Relaxed structures from a DFT study of Ru substituting for Al at the coincidence interface of RuAl(110) with N-terminated TiN(111)

They can include metastable forms and reference structures, such as a clean host or a free molecule. Learned potentials proposed many of the starting structures, and made any amorphous part.

A periodic cell (Al77N84Ru79Ti63), relaxed in r2SCAN with the first 68 atoms held:
303
Lattice="-2.9827 8.4365 0 -17.8964 -4.2182 0 0.0428 -0.6317 20.9972" pbc="T T T"
Ti -6.276 -0.769 17.341
Ti -1.321 0.802 17.264
Ti -15.205 1.019 17.34
Ti -4.257 1.421 17.283
Ti -18.213 1.636 17.342
Ti -11.225 5.445 17.327
Ti -3.301 6.458 17.33
Ti -16.229 -4.036 17.393
Ti -11.24 -2.417 17.398
Ti -17.233 -1.185 17.447
Ti -9.238 -0.168 17.371
Ti -12.188 0.432 17.402
Ti -7.21 2.055 17.411
Ti -16.2 3.789 17.416
Ti -5.223 4.242 17.444
Ti -8.235 4.855 17.353
Ti -6.272 7.06 17.384
Ti -14.247 -1.791 17.511
Ti -10.185 2.658 17.452
Ti -13.209 3.204 17.458
Ti -2.273 3.633 17.485
N -17.883 -4.485 18.329
N -19.894 1.172 18.316
N -3.921 3.05 18.325
N -17.866 3.3 18.32
N -6.909 3.782 18.322
N -18.877 -1.853 18.401
N -2.942 0.342 18.428
N -14.887 2.618 18.404
N -9.933 4.431 18.433
N -4.916 5.973 18.383
N -15.898 -2.361 18.492
N -10.828 -0.698 18.526
N -16.986 0.495 18.493
N -5.899 0.877 18.505
N -8.864 1.602 18.53
N -11.845 2.06 18.506
N -12.892 4.904 18.521
N -12.853 -2.908 18.565
N -7.933 -1.406 18.616
N -13.88 -0.031 18.613
N -7.905 6.545 18.618
Ru -12.301 -0.96 19.931
Ru -15.267 -0.964 19.99
Ru -9.402 -0.799 20.03
Ru -6.415 -0.804 19.986
Al -1.974 1.276 20.005
Ru -18.279 -0.886 20.083
Ru -3.489 -0.833 20.1
Al -13.861 1.266 20.127
Ru -9.4 3.31 20.069
Ru -12.399 3.364 20.076
Al -10.833 5.459 20.068
Al -16.813 -3.007 20.161
Al -10.811 -3.02 20.215
Al -19.839 1.221 20.199
Al -16.813 1.253 20.227
Al -10.934 1.277 20.153
Al -7.927 1.266 20.227
Al -4.974 1.277 20.187
Ru -18.278 3.332 20.22
Ru -3.528 3.348 20.229
Ru -15.349 3.351 20.187
Ru -6.46 3.392 20.171
Al -7.901 5.463 20.235
Al -4.966 5.511 20.235
Ru -3.383 7.598 20.181
Al -13.825 -3.034 20.267
Ru -18.41 -2.354 1.167
Ru -15.409 -2.36 1.218
Ru -12.381 -2.331 1.227
Al -13.908 -0.257 1.244
Ru -15.361 1.837 1.176
Ru -12.411 1.837 1.157
Ru -9.447 1.838 1.207
Ru -18.371 1.868 1.203
Ru -6.459 1.869 1.218
Ru -3.455 1.901 1.181
Al -13.862 3.976 1.244
Al -10.917 3.97 1.206
Ru -12.383 6.116 1.183
Ru -9.46 6.1 1.154
Ru -6.48 6.098 1.242
Ru -3.478 6.085 1.207
Al -16.873 -0.253 1.251
Al -10.929 -0.241 1.262
Al -7.911 -0.236 1.275
Al -4.964 -0.225 1.271
Al -2.026 -0.234 1.264
Al -19.901 3.975 1.314
Al -16.862 3.975 1.319
Al -7.978 3.976 1.274
Al -4.988 3.991 1.347
Al -1.932 3.987 1.274
Al -13.899 -2.356 3.34
Al -16.914 -2.349 3.327
Al -10.893 -2.349 3.333
Ru -15.393 -0.248 3.34
Ru -12.411 -0.242 3.341
Al -19.873 1.878 3.335
Al -16.864 1.872 3.306
Al -13.899 1.865 3.318
Al -10.931 1.865 3.325
Al -7.934 1.869 3.339
Al -4.944 1.882 3.335
Al -1.981 1.878 3.329
Ru -15.369 3.98 3.348
Ru -12.4 3.973 3.318
Ru -9.445 3.977 3.331
Al -10.914 6.088 3.325
Al -7.962 6.091 3.332
Al -4.975 6.093 3.325
Ru -18.375 -0.225 3.364
Ru -9.423 -0.24 3.355
Ru -6.445 -0.234 3.351
Ru -3.479 -0.223 3.358
Ru -18.374 3.971 3.376
Ru -6.468 3.977 3.374
Ru -3.46 3.991 3.375
Ru -3.488 8.197 3.368
Ru -15.383 -2.355 5.44
Ru -9.421 -2.35 5.442
Ru -12.387 -2.346 5.44
Ru -15.409 1.875 5.442
Ru -12.423 1.877 5.425
Ru -9.413 1.881 5.422
Ru -9.433 6.09 5.445
Ru -6.44 6.099 5.443
Ru -18.397 -2.336 5.461
Al -16.884 -0.243 5.466
Al -13.904 -0.236 5.458
Al -10.915 -0.231 5.451
Al -7.913 -0.232 5.465
Al -4.965 -0.235 5.472
Al -2.007 -0.217 5.459
Ru -18.386 1.876 5.47
Ru -6.434 1.878 5.465
Ru -3.487 1.893 5.48
Al -19.873 3.993 5.459
Al -16.852 3.988 5.467
Al -13.894 3.978 5.47
Al -10.934 3.978 5.459
Al -7.941 3.991 5.461
Al -4.954 3.994 5.47
Al -1.984 3.989 5.478
Ru -3.466 6.104 5.467
Al -16.887 -2.346 7.478
Al -13.846 -2.311 7.508
Al -10.873 -2.343 7.541
Ru -9.399 -0.243 7.549
Al -13.945 1.873 7.524
Al -10.889 1.87 7.453
Al -7.903 1.877 7.523
Al -2.037 1.891 7.542
Al -10.915 6.078 7.526
Al -7.965 6.087 7.519
Ru -6.421 -0.251 7.644
Ru -3.494 -0.258 7.609
Ru -18.407 -0.206 7.615
Ru -15.404 -0.231 7.59
Ru -12.397 -0.219 7.582
Ru -0.513 -0.235 7.564
Ru -19.86 1.914 7.606
Al -16.89 1.885 7.553
Al -4.977 1.868 7.591
Ru -18.343 4 7.585
Ru -15.372 4 7.63
Ru -12.425 3.96 7.616
Ru -9.417 3.986 7.58
Ru -6.423 4.01 7.592
Al -4.95 6.104 7.559
Ru -3.466 4.029 7.651
Al -19.908 4.019 9.544
Ru -12.431 -2.356 9.641
Ru -18.397 -2.329 9.573
Ru -15.451 -2.344 9.571
Al -16.899 -0.266 9.573
Al -10.865 -0.276 9.554
Al -13.894 -0.218 9.595
Al -7.938 -0.243 9.563
Al -2.057 -0.179 9.572
Ru -9.375 1.829 9.626
Ru -12.316 1.873 9.566
Al -10.866 3.941 9.605
Al -7.908 3.954 9.57
Ru -9.364 -2.381 9.7
Al -5.009 -0.234 9.726
Ru -15.443 1.899 9.698
Ru -6.44 1.907 9.729
Ru -3.445 1.87 9.706
Al -4.924 3.945 9.655
Al -16.894 4.031 9.663
Al -1.984 3.985 9.681
Ru -18.397 1.949 9.827
Al -13.861 3.95 9.779
Ru -9.43 6.022 9.811
Ru -6.462 6.028 9.766
Ru -3.589 6.198 9.907
N -7.938 -1.336 11.175
N -19.838 1.016 11.2
N -7.92 6.611 11.187
N -2.971 8.094 11.248
N -2.954 0.307 11.268
N -16.775 0.489 11.311
N -3.998 3.15 11.289
N -17.839 3.347 11.313
N -6.982 3.599 11.272
N -9.945 4.328 11.29
N -5.047 5.889 11.293
N -18.846 -1.639 11.383
N -10.938 -0.777 11.397
N -5.91 0.775 11.363
N -14.867 2.837 11.4
N -12.903 4.863 11.363
N -12.881 -2.976 11.47
N -15.873 -2.321 11.48
N -13.851 -0.187 11.48
N -8.934 1.419 11.474
N -11.922 2.15 11.472
Ti -10.622 0.958 12.348
Ti -13.572 1.571 12.306
Ti -2.631 2.001 12.336
Ti -5.656 2.546 12.348
Ti -19.485 2.763 12.305
Ti -14.528 -3.416 12.413
Ti -17.541 -2.808 12.37
Ti -9.572 -1.857 12.413
Ti -7.609 0.348 12.444
Ti -16.506 2.163 12.351
Ti -8.634 3.148 12.383
Ti -3.654 4.779 12.386
Ti -6.604 5.37 12.433
Ti -4.598 7.613 12.381
Ti -12.545 -1.255 12.469
Ti -15.526 -0.654 12.453
Ti -4.621 -0.24 12.47
Ti -18.526 -0.047 12.471
Ti -11.587 3.782 12.509
Ti -14.521 4.399 12.534
Ti -9.566 5.972 12.458
N -1.316 0.836 13.637
N -18.19 1.656 13.637
N -2.297 3.655 13.648
N -5.281 4.226 13.643
N -3.291 6.45 13.608
N -6.279 7.037 13.645
N -16.223 -4.019 13.676
N -11.219 -2.379 13.748
N -14.212 -1.807 13.745
N -17.197 -1.186 13.694
N -6.279 -0.796 13.685
N -9.252 -0.192 13.713
N -12.223 0.425 13.738
N -15.201 1.042 13.698
N -4.286 1.441 13.655
N -7.262 2.019 13.681
N -10.239 2.623 13.714
N -13.212 3.224 13.742
N -16.203 3.835 13.738
N -8.257 4.831 13.655
N -11.23 5.462 13.691
Ti -17.865 -4.547 14.817
Ti -2.972 0.261 14.841
Ti -15.885 -2.307 14.932
Ti -18.876 -1.716 14.871
Ti -7.907 -1.326 14.907
Ti -10.861 -0.725 14.928
Ti -13.874 -0.133 14.937
Ti -16.87 0.492 14.9
Ti -5.948 0.877 14.888
Ti -19.866 1.111 14.864
Ti -8.916 1.494 14.926
Ti -11.903 2.093 14.936
Ti -14.863 2.697 14.929
Ti -3.94 3.108 14.856
Ti -17.854 3.288 14.87
Ti -6.934 3.706 14.872
Ti -9.9 4.325 14.908
Ti -4.983 5.927 14.868
Ti -7.946 6.528 14.893
Ti -12.891 -2.906 14.982
Ti -12.876 4.941 14.953
N -1.643 -0.853 16.046
N -14.533 -3.436 16.128
N -17.536 -2.853 16.063
N -4.616 -0.259 16.103
N -18.538 -0.063 16.101
N -7.592 0.37 16.145
N -13.547 1.545 16.149
N -2.632 1.977 16.052
N -16.54 2.161 16.107
N -5.607 2.579 16.081
N -19.53 2.791 16.053
N -8.584 3.183 16.116
N -11.559 3.762 16.14
N -3.622 4.776 16.058
N -6.595 5.395 16.08
N -9.568 5.999 16.112
N -9.567 -1.831 16.155
N -12.555 -1.249 16.19
N -15.545 -0.677 16.168
N -10.565 0.975 16.159
N -14.528 4.36 16.157

A periodic cell (Al77N84Ru79Ti63), relaxed in r2SCAN with the first 68 atoms held:
303
Lattice="-2.9827 8.4365 0 -17.8964 -4.2182 0 0.0428 -0.6317 20.9972" pbc="T T T"
Ti -6.276 -0.769 17.341
Ti -1.321 0.802 17.264
Ti -15.205 1.019 17.34
Ti -4.257 1.421 17.283
Ti -18.213 1.636 17.342
Ti -11.225 5.445 17.327
Ti -3.301 6.458 17.33
Ti -16.229 -4.036 17.393
Ti -11.24 -2.417 17.398
Ti -17.233 -1.185 17.447
Ti -9.238 -0.168 17.371
Ti -12.188 0.432 17.402
Ti -7.21 2.055 17.411
Ti -16.2 3.789 17.416
Ti -5.223 4.242 17.444
Ti -8.235 4.855 17.353
Ti -6.272 7.06 17.384
Ti -14.247 -1.791 17.511
Ti -10.185 2.658 17.452
Ti -13.209 3.204 17.458
Ti -2.273 3.633 17.485
N -17.883 -4.485 18.329
N -19.894 1.172 18.316
N -3.921 3.05 18.325
N -17.866 3.3 18.32
N -6.909 3.782 18.322
N -18.877 -1.853 18.401
N -2.942 0.342 18.428
N -14.887 2.618 18.404
N -9.933 4.431 18.433
N -4.916 5.973 18.383
N -15.898 -2.361 18.492
N -10.828 -0.698 18.526
N -16.986 0.495 18.493
N -5.899 0.877 18.505
N -8.864 1.602 18.53
N -11.845 2.06 18.506
N -12.892 4.904 18.521
N -12.853 -2.908 18.565
N -7.933 -1.406 18.616
N -13.88 -0.031 18.613
N -7.905 6.545 18.618
Ru -12.301 -0.96 19.931
Ru -15.267 -0.964 19.99
Ru -9.402 -0.799 20.03
Ru -6.415 -0.804 19.986
Al -1.974 1.276 20.005
Ru -18.279 -0.886 20.083
Ru -3.489 -0.833 20.1
Al -13.861 1.266 20.127
Ru -9.4 3.31 20.069
Ru -12.399 3.364 20.076
Al -10.833 5.459 20.068
Al -16.813 -3.007 20.161
Al -10.811 -3.02 20.215
Al -19.839 1.221 20.199
Al -16.813 1.253 20.227
Al -10.934 1.277 20.153
Al -7.927 1.266 20.227
Al -4.974 1.277 20.187
Ru -18.278 3.332 20.22
Ru -3.528 3.348 20.229
Ru -15.349 3.351 20.187
Ru -6.46 3.392 20.171
Al -7.901 5.463 20.235
Al -4.966 5.511 20.235
Ru -3.383 7.598 20.181
Al -13.825 -3.034 20.267
Ru -15.411 -2.352 1.219
Ru -18.413 -2.347 1.165
Ru -12.382 -2.332 1.228
Al -13.909 -0.255 1.247
Ru -15.366 1.839 1.178
Ru -12.411 1.839 1.153
Ru -9.447 1.841 1.206
Ru -18.372 1.872 1.202
Ru -6.46 1.871 1.218
Ru -3.458 1.901 1.179
Al -13.866 3.977 1.245
Al -10.918 3.972 1.203
Ru -12.385 6.119 1.183
Ru -9.461 6.103 1.153
Ru -6.479 6.102 1.245
Ru -3.481 6.089 1.207
Al -16.875 -0.248 1.25
Al -10.93 -0.24 1.261
Al -7.913 -0.233 1.274
Al -4.966 -0.223 1.269
Al -2.028 -0.231 1.258
Al -19.902 3.98 1.31
Al -16.864 3.98 1.323
Al -7.978 3.979 1.273
Al -4.991 3.994 1.344
Al -1.935 3.993 1.266
Al -16.913 -2.341 3.326
Al -13.902 -2.345 3.34
Al -10.901 -2.349 3.336
Ru -15.401 -0.225 3.346
Ru -12.408 -0.24 3.341
Ru -6.448 -0.228 3.349
Al -19.886 1.886 3.326
Al -16.886 1.879 3.323
Al -13.888 1.871 3.3
Al -10.93 1.87 3.32
Al -7.936 1.876 3.339
Al -4.951 1.885 3.334
Al -1.99 1.887 3.324
Ru -12.399 3.981 3.313
Ru -9.447 3.982 3.328
Al -10.914 6.094 3.322
Al -7.969 6.095 3.328
Al -4.963 6.098 3.341
Ru -18.384 -0.222 3.355
Ru -9.424 -0.237 3.355
Ru -3.479 -0.222 3.354
Ru -0.512 -0.218 3.356
Ru -18.386 3.983 3.377
Ru -15.375 3.973 3.356
Ru -6.468 3.985 3.374
Ru -3.462 3.988 3.367
Ru -12.39 -2.352 5.45
Ru -18.417 -2.315 5.448
Ru -15.398 -2.335 5.442
Ru -9.416 -2.34 5.435
Al -13.898 -0.237 5.447
Ru -12.427 1.882 5.415
Ru -9.416 1.885 5.422
Ru -9.437 6.1 5.445
Ru -6.46 6.108 5.437
Al -16.901 -0.22 5.469
Al -10.917 -0.227 5.453
Al -7.915 -0.223 5.467
Al -4.971 -0.222 5.47
Al -2.007 -0.217 5.464
Ru -18.378 1.894 5.464
Ru -15.415 1.881 5.454
Ru -6.436 1.89 5.467
Ru -3.49 1.896 5.47
Al -19.893 4.011 5.452
Al -16.868 3.995 5.472
Al -13.886 3.988 5.458
Al -10.934 3.984 5.455
Al -7.948 3.995 5.457
Al -4.953 4.007 5.471
Al -1.993 4.007 5.475
Ru -3.468 6.114 5.452
Al -16.933 -2.298 7.465
Al -13.878 -2.334 7.493
Al -10.846 -2.311 7.532
Al -19.899 1.918 7.544
Al -13.914 1.876 7.491
Al -10.895 1.879 7.45
Al -7.904 1.894 7.527
Al -2.052 1.883 7.54
Al -10.916 6.097 7.527
Al -7.972 6.098 7.521
Al -4.955 6.116 7.532
Ru -3.506 -0.253 7.611
Ru -18.419 -0.17 7.615
Ru -15.393 -0.218 7.572
Ru -12.402 -0.229 7.581
Ru -9.4 -0.223 7.556
Ru -6.424 -0.235 7.644
Ru -0.522 -0.215 7.572
Al -4.97 1.896 7.591
Ru -18.385 4.011 7.576
Ru -15.359 4.005 7.628
Ru -12.426 3.981 7.604
Ru -9.425 3.998 7.578
Ru -6.435 4.029 7.591
Ru -3.476 4.029 7.641
Ru -16.898 1.94 7.655
Ru -15.487 -2.308 9.545
Al -19.956 4.096 9.546
Ru -12.45 -2.397 9.586
Ru -18.42 -2.269 9.574
Al -13.879 -0.259 9.591
Al -10.879 -0.277 9.561
Al -16.902 -0.152 9.579
Al -7.935 -0.227 9.569
Al -2.049 -0.167 9.573
Ru -9.38 1.839 9.63
Ru -12.313 1.879 9.563
Al -10.87 3.949 9.598
Al -7.911 3.964 9.573
Ru -9.363 -2.361 9.706
Al -5.013 -0.229 9.727
Ru -15.288 1.927 9.67
Ru -6.436 1.923 9.728
Ru -3.453 1.868 9.718
Al -16.939 4.006 9.664
Al -4.917 3.961 9.652
Al -2.017 3.986 9.668
Ru -18.573 2.01 9.766
Al -13.818 3.991 9.784
Ru -9.427 6.029 9.809
Ru -6.446 6.038 9.762
Ru -3.551 6.21 9.875
N -7.937 -1.332 11.175
N -1.96 5.248 11.191
N -7.914 6.608 11.188
N -2.952 0.304 11.272
N -3.99 3.154 11.294
N -17.821 3.319 11.309
N -6.979 3.601 11.271
N -9.944 4.328 11.284
N -5.019 5.89 11.269
N -2.986 8.088 11.26
N -12.87 -2.983 11.45
N -18.849 -1.651 11.398
N -10.923 -0.77 11.407
N -16.79 0.452 11.369
N -5.91 0.775 11.358
N -14.859 2.819 11.405
N -12.897 4.864 11.37
N -15.86 -2.332 11.47
N -13.862 -0.177 11.474
N -8.929 1.418 11.471
N -11.926 2.147 11.475
Ti -10.62 0.962 12.349
Ti -13.564 1.563 12.341
Ti -2.628 1.996 12.342
Ti -5.653 2.545 12.343
Ti -19.485 2.761 12.305
Ti -14.522 -3.43 12.415
Ti -17.527 -2.82 12.36
Ti -9.573 -1.857 12.42
Ti -12.54 -1.264 12.449
Ti -7.607 0.348 12.447
Ti -16.508 2.145 12.364
Ti -8.631 3.149 12.383
Ti -3.648 4.763 12.41
Ti -6.605 5.37 12.424
Ti -4.602 7.614 12.392
Ti -15.521 -0.666 12.455
Ti -4.618 -0.242 12.468
Ti -18.508 -0.055 12.477
Ti -11.584 3.781 12.505
Ti -14.526 4.392 12.544
Ti -9.565 5.974 12.456
N -1.313 0.835 13.64
N -18.193 1.65 13.642
N -5.278 4.228 13.638
N -3.287 6.448 13.614
N -6.276 7.033 13.64
N -16.218 -4.022 13.673
N -11.221 -2.379 13.745
N -14.204 -1.814 13.743
N -17.197 -1.194 13.698
N -6.277 -0.797 13.684
N -9.249 -0.191 13.716
N -12.221 0.42 13.737
N -15.2 1.032 13.708
N -4.287 1.44 13.657
N -7.26 2.02 13.68
N -10.236 2.624 13.714
N -13.209 3.224 13.746
N -2.298 3.651 13.653
N -16.199 3.83 13.736
N -8.251 4.832 13.65
N -11.227 5.461 13.692
Ti -17.864 -4.548 14.816
Ti -2.973 0.258 14.842
Ti -15.885 -2.314 14.933
Ti -18.885 -1.719 14.873
Ti -7.904 -1.326 14.909
Ti -10.863 -0.725 14.926
Ti -13.872 -0.138 14.937
Ti -16.866 0.488 14.904
Ti -5.949 0.876 14.888
Ti -19.863 1.109 14.866
Ti -8.914 1.494 14.928
Ti -11.899 2.096 14.937
Ti -14.862 2.696 14.934
Ti -3.942 3.104 14.863
Ti -17.852 3.285 14.87
Ti -6.928 3.707 14.868
Ti -9.896 4.327 14.906
Ti -4.981 5.927 14.867
Ti -7.94 6.528 14.888
Ti -12.89 -2.909 14.979
Ti -12.874 4.937 14.952
N -1.643 -0.854 16.047
N -14.533 -3.437 16.128
N -17.535 -2.854 16.063
N -4.616 -0.26 16.104
N -18.537 -0.065 16.103
N -7.591 0.37 16.145
N -13.545 1.543 16.149
N -2.632 1.974 16.055
N -16.54 2.16 16.11
N -5.608 2.578 16.082
N -19.53 2.79 16.054
N -8.582 3.183 16.115
N -11.557 3.762 16.14
N -3.621 4.775 16.059
N -6.595 5.394 16.08
N -9.566 5.999 16.112
N -9.567 -1.83 16.154
N -12.554 -1.251 16.19
N -15.544 -0.68 16.169
N -10.564 0.974 16.159
N -14.527 4.36 16.158

A periodic cell (Al77N84Ru79Ti63), relaxed in r2SCAN with the first 68 atoms held:
303
Lattice="-2.9827 8.4365 0 -17.8964 -4.2182 0 0.0428 -0.6317 20.9972" pbc="T T T"
Ti -6.276 -0.769 17.341
Ti -1.321 0.802 17.264
Ti -15.205 1.019 17.34
Ti -4.257 1.421 17.283
Ti -18.213 1.636 17.342
Ti -11.225 5.445 17.327
Ti -3.301 6.458 17.33
Ti -16.229 -4.036 17.393
Ti -11.24 -2.417 17.398
Ti -17.233 -1.185 17.447
Ti -9.238 -0.168 17.371
Ti -12.188 0.432 17.402
Ti -7.21 2.055 17.411
Ti -16.2 3.789 17.416
Ti -5.223 4.242 17.444
Ti -8.235 4.855 17.353
Ti -6.272 7.06 17.384
Ti -14.247 -1.791 17.511
Ti -10.185 2.658 17.452
Ti -13.209 3.204 17.458
Ti -2.273 3.633 17.485
N -17.883 -4.485 18.329
N -19.894 1.172 18.316
N -3.921 3.05 18.325
N -17.866 3.3 18.32
N -6.909 3.782 18.322
N -18.877 -1.853 18.401
N -2.942 0.342 18.428
N -14.887 2.618 18.404
N -9.933 4.431 18.433
N -4.916 5.973 18.383
N -15.898 -2.361 18.492
N -10.828 -0.698 18.526
N -16.986 0.495 18.493
N -5.899 0.877 18.505
N -8.864 1.602 18.53
N -11.845 2.06 18.506
N -12.892 4.904 18.521
N -12.853 -2.908 18.565
N -7.933 -1.406 18.616
N -13.88 -0.031 18.613
N -7.905 6.545 18.618
Ru -12.301 -0.96 19.931
Ru -15.267 -0.964 19.99
Ru -9.402 -0.799 20.03
Ru -6.415 -0.804 19.986
Al -1.974 1.276 20.005
Ru -18.279 -0.886 20.083
Ru -3.489 -0.833 20.1
Al -13.861 1.266 20.127
Ru -9.4 3.31 20.069
Ru -12.399 3.364 20.076
Al -10.833 5.459 20.068
Al -16.813 -3.007 20.161
Al -10.811 -3.02 20.215
Al -19.839 1.221 20.199
Al -16.813 1.253 20.227
Al -10.934 1.277 20.153
Al -7.927 1.266 20.227
Al -4.974 1.277 20.187
Ru -18.278 3.332 20.22
Ru -3.528 3.348 20.229
Ru -15.349 3.351 20.187
Ru -6.46 3.392 20.171
Al -7.901 5.463 20.235
Al -4.966 5.511 20.235
Ru -3.383 7.598 20.181
Al -13.825 -3.034 20.267
Ru -18.414 -2.362 1.165
Ru -15.412 -2.361 1.219
Ru -12.384 -2.341 1.232
Al -16.877 -0.258 1.245
Ru -15.365 1.828 1.179
Ru -12.415 1.827 1.156
Ru -9.449 1.828 1.204
Ru -18.374 1.86 1.203
Ru -6.461 1.859 1.217
Ru -3.459 1.889 1.179
Al -13.867 3.966 1.25
Al -10.921 3.959 1.206
Ru -12.387 6.104 1.187
Ru -9.463 6.091 1.153
Ru -6.481 6.089 1.245
Ru -3.481 6.077 1.209
Al -13.911 -0.265 1.251
Al -10.932 -0.251 1.266
Al -7.915 -0.246 1.276
Al -4.97 -0.235 1.269
Al -2.03 -0.244 1.257
Al -19.903 3.966 1.305
Al -16.864 3.969 1.32
Al -7.98 3.967 1.274
Al -4.992 3.981 1.345
Al -1.937 3.98 1.261
Al -16.919 -2.363 3.322
Al -13.899 -2.368 3.345
Al -10.905 -2.371 3.342
Ru -18.388 -0.256 3.346
Ru -15.407 -0.25 3.345
Al -13.905 1.847 3.321
Al -10.932 1.845 3.32
Al -19.877 1.863 3.333
Al -16.892 1.855 3.319
Al -7.94 1.851 3.337
Al -4.95 1.862 3.336
Al -1.996 1.858 3.324
Ru -12.405 3.945 3.323
Ru -9.451 3.958 3.329
Al -10.921 6.067 3.325
Al -7.973 6.07 3.328
Al -4.967 6.072 3.34
Ru -12.415 -0.253 3.353
Ru -9.428 -0.263 3.358
Ru -6.449 -0.253 3.35
Ru -3.483 -0.248 3.353
Ru -15.383 3.949 3.359
Ru -18.387 3.971 3.366
Ru -6.47 3.96 3.375
Ru -3.461 3.963 3.365
Ru -3.495 8.189 3.352
Ru -18.416 -2.365 5.439
Ru -15.417 -2.361 5.434
Ru -9.42 -2.386 5.446
Al -10.922 -0.271 5.449
Ru -9.427 1.848 5.416
Ru -18.384 1.855 5.446
Ru -9.439 6.064 5.442
Ru -6.464 6.07 5.439
Ru -3.478 6.071 5.448
Ru -12.4 -2.387 5.463
Al -16.916 -0.257 5.461
Al -13.911 -0.266 5.462
Al -7.921 -0.261 5.468
Al -4.972 -0.259 5.47
Al -2.011 -0.256 5.459
Ru -15.391 1.847 5.469
Ru -12.454 1.839 5.456
Ru -6.439 1.853 5.463
Ru -3.485 1.858 5.476
Al -13.891 3.946 5.469
Al -10.939 3.943 5.456
Al -19.892 3.964 5.453
Al -16.88 3.961 5.461
Al -7.956 3.957 5.458
Al -4.955 3.965 5.469
Al -1.991 3.966 5.476
Al -10.901 1.831 7.429
Al -16.951 -2.384 7.48
Al -13.926 -2.352 7.481
Al -10.86 -2.389 7.534
Al -7.908 1.847 7.511
Al -19.883 1.861 7.544
Al -16.946 1.856 7.535
Al -10.899 6.072 7.523
Al -7.976 6.06 7.521
Al -4.962 6.062 7.533
Ru -15.43 -0.25 7.583
Ru -12.403 -0.279 7.578
Ru -9.417 -0.278 7.554
Ru -6.426 -0.271 7.642
Ru -3.507 -0.292 7.611
Ru -0.53 -0.287 7.564
Ru -18.428 -0.24 7.612
Al -2.027 1.844 7.551
Al -4.969 1.857 7.589
Ru -15.38 3.948 7.635
Ru -12.418 3.935 7.619
Ru -18.377 3.966 7.567
Ru -9.437 3.957 7.58
Ru -6.444 3.987 7.588
Ru -3.477 3.984 7.637
Ru -13.972 1.866 7.741
Al -19.924 4.004 9.521
Ru -18.404 -2.396 9.615
Ru -12.477 -2.449 9.562
Ru -15.48 -2.346 9.562
Al -10.877 -0.385 9.574
Al -16.967 -0.318 9.58
Al -13.898 -0.272 9.598
Al -7.945 -0.287 9.558
Al -2.064 -0.238 9.579
Ru -12.22 1.812 9.575
Ru -9.38 1.782 9.605
Al -10.852 3.909 9.629
Al -7.923 3.911 9.567
Al -4.914 3.908 9.638
Al -16.976 3.987 9.639
Ru -9.374 -2.453 9.676
Al -5.012 -0.272 9.726
Ru -15.623 1.825 9.735
Ru -3.448 1.823 9.721
Ru -6.443 1.874 9.721
Al -1.991 3.916 9.672
Ru -18.507 1.929 9.792
Al -13.87 3.858 9.84
Ru -9.428 5.994 9.813
Ru -6.449 5.978 9.767
Ru -3.555 6.142 9.861
N -7.94 -1.346 11.182
N -0.006 -0.309 11.231
N -1.969 5.243 11.176
N -7.909 6.617 11.178
N -2.948 0.3 11.276
N -16.727 0.529 11.279
N -3.998 3.144 11.288
N -17.843 3.339 11.306
N -6.975 3.61 11.263
N -9.941 4.336 11.307
N -5.018 5.914 11.272
N -18.847 -1.615 11.388
N -10.919 -0.76 11.44
N -5.913 0.776 11.364
N -14.829 2.812 11.371
N -12.899 4.865 11.374
N -12.86 -2.958 11.454
N -15.868 -2.303 11.474
N -13.833 -0.14 11.472
N -8.932 1.437 11.471
N -11.935 2.177 11.478
Ti -10.622 0.977 12.332
Ti -2.631 2.004 12.334
Ti -5.656 2.552 12.344
Ti -19.487 2.791 12.287
Ti -14.526 -3.407 12.393
Ti -17.535 -2.793 12.38
Ti -9.571 -1.851 12.416
Ti -15.52 -0.636 12.439
Ti -7.61 0.356 12.44
Ti -13.562 1.569 12.405
Ti -16.493 2.18 12.397
Ti -8.628 3.155 12.387
Ti -3.645 4.778 12.391
Ti -6.598 5.378 12.431
Ti -4.602 7.628 12.399
Ti -12.538 -1.252 12.456
Ti -4.618 -0.234 12.467
Ti -18.539 -0.019 12.452
Ti -11.578 3.794 12.533
Ti -14.522 4.408 12.527
Ti -9.566 5.98 12.46
N -1.312 0.852 13.638
N -18.191 1.669 13.633
N -2.293 3.664 13.643
N -5.276 4.233 13.636
N -3.287 6.459 13.607
N -6.274 7.04 13.643
N -16.219 -4.008 13.663
N -11.219 -2.377 13.748
N -14.206 -1.799 13.738
N -17.194 -1.166 13.683
N -6.276 -0.789 13.686
N -9.246 -0.185 13.717
N -12.218 0.43 13.744
N -15.199 1.046 13.706
N -4.283 1.446 13.655
N -7.259 2.025 13.68
N -10.234 2.63 13.719
N -16.199 3.845 13.73
N -8.249 4.839 13.653
N -11.223 5.472 13.7
N -13.208 3.235 13.753
Ti -17.865 -4.539 14.816
Ti -2.967 0.266 14.841
Ti -15.88 -2.303 14.929
Ti -18.877 -1.705 14.865
Ti -7.901 -1.323 14.911
Ti -10.865 -0.715 14.924
Ti -13.879 -0.128 14.941
Ti -16.86 0.498 14.897
Ti -5.945 0.882 14.888
Ti -19.859 1.124 14.856
Ti -8.911 1.501 14.925
Ti -14.858 2.71 14.939
Ti -3.94 3.115 14.855
Ti -17.859 3.299 14.863
Ti -6.927 3.711 14.871
Ti -9.891 4.333 14.912
Ti -4.979 5.931 14.868
Ti -7.936 6.534 14.889
Ti -12.89 -2.908 14.973
Ti -11.893 2.101 14.95
Ti -12.875 4.943 14.955
N -1.641 -0.85 16.046
N -14.534 -3.43 16.127
N -17.536 -2.847 16.058
N -4.615 -0.255 16.103
N -18.537 -0.056 16.098
N -7.59 0.373 16.145
N -2.629 1.982 16.051
N -16.542 2.167 16.107
N -5.603 2.583 16.08
N -19.528 2.797 16.052
N -8.579 3.186 16.117
N -11.555 3.767 16.144
N -3.618 4.781 16.055
N -6.592 5.397 16.08
N -9.563 6.003 16.114
N -9.568 -1.826 16.154
N -12.555 -1.249 16.189
N -15.547 -0.675 16.168
N -10.562 0.977 16.161
N -13.545 1.547 16.152
N -14.529 4.367 16.161
